Relaxed point defects in Zr6In2N (Fm-3m)

Each is one defect in a periodic cell, named by the atoms that it adds and removes. Nearby atoms may have rearranged, and its site needn't be the most stable one. Unless it was free, the lattice is the bulk crystal's, which may come from another functional.

One interstitial Cl atom (ClIn16N8Zr48), relaxed in r2SCAN with the lattice free:
73
Lattice="-9.0477 0 9.0477 0 -9.0477 9.0477 18.0955 18.0955 -18.0955" pbc="T T T"
Zr 13.574 13.57 -11.368
Zr 13.574 11.299 -9.054
N 13.574 13.499 -9.054
Zr 11.259 13.57 -9.054
Zr 13.574 9.046 -6.801
In 6.804 11.324 -6.776
In 11.315 11.305 -6.795
Zr 9.05 13.57 -6.809
Zr 9.05 9.046 -6.739
N 13.574 9.046 -4.6
Zr 13.574 6.731 -4.53
Zr 9.05 6.802 -4.53
N 4.526 9.046 -4.459
Zr 6.841 9.046 -4.53
Zr 11.259 9.046 -4.53
Zr 9.05 11.291 -4.53
Zr 6.771 13.57 -4.53
N 9.05 13.57 -4.53
Zr 4.526 4.522 -2.321
Zr 9.05 4.523 -2.25
In 2.267 6.787 -2.265
In 6.785 6.787 -2.265
In 11.296 6.768 -2.284
Zr 4.526 9.046 -2.258
Zr 9.05 9.046 -2.321
In 2.267 11.305 -2.265
In 6.785 11.305 -2.265
Zr 9.05 2.314 -0.006
Zr 4.526 2.449 -0.006
Zr 2.211 4.522 -0.006
Zr 6.841 4.522 -0.006
N 4.526 4.593 -0.006
Zr 9.05 6.731 -0.006
Zr 4.526 6.794 -0.006
N 0.073 9.046 -0.006
Zr 2.274 9.046 -0.006
Zr 6.778 9.046 -0.006
N 8.979 9.046 -0.006
Zr 0.002 4.523 2.239
Zr 0.002 -0.001 2.309
In 2.248 2.277 2.272
Zr 4.526 4.522 2.309
In -2.244 6.768 2.272
In 2.267 6.787 2.253
In 6.785 6.787 2.253
Zr 4.526 -0.001 2.444
Zr 4.526 -2.316 4.518
Zr 0.002 -2.246 4.518
Zr -2.207 -0.001 4.518
Zr 2.211 -0.001 4.518
Zr 0.002 2.243 4.518
Zr 4.526 2.314 4.518
Zr -2.277 4.523 4.518
N 0.002 4.523 4.518
Zr 2.282 4.523 4.518
Zr -4.522 -0.001 6.592
Zr 0.002 -0.001 6.727
Zr 0.002 -4.525 6.797
In -2.244 -2.279 6.764
In -2.244 2.277 6.764
Zr 0.002 -6.734 9.042
Zr -2.207 -4.525 9.042
Zr -4.522 -2.451 9.042
Zr 0.002 -2.316 9.042
Zr -6.972 -0.001 9.042
Cl -4.522 -0.001 9.042
Zr -2.072 -0.001 9.042
In -2.263 -6.79 11.301
In -6.799 -2.279 11.32
Zr -4.522 -4.525 11.357
Zr -4.522 -6.734 13.566
Zr -6.766 -4.525 13.566
In -6.799 -6.771 15.812
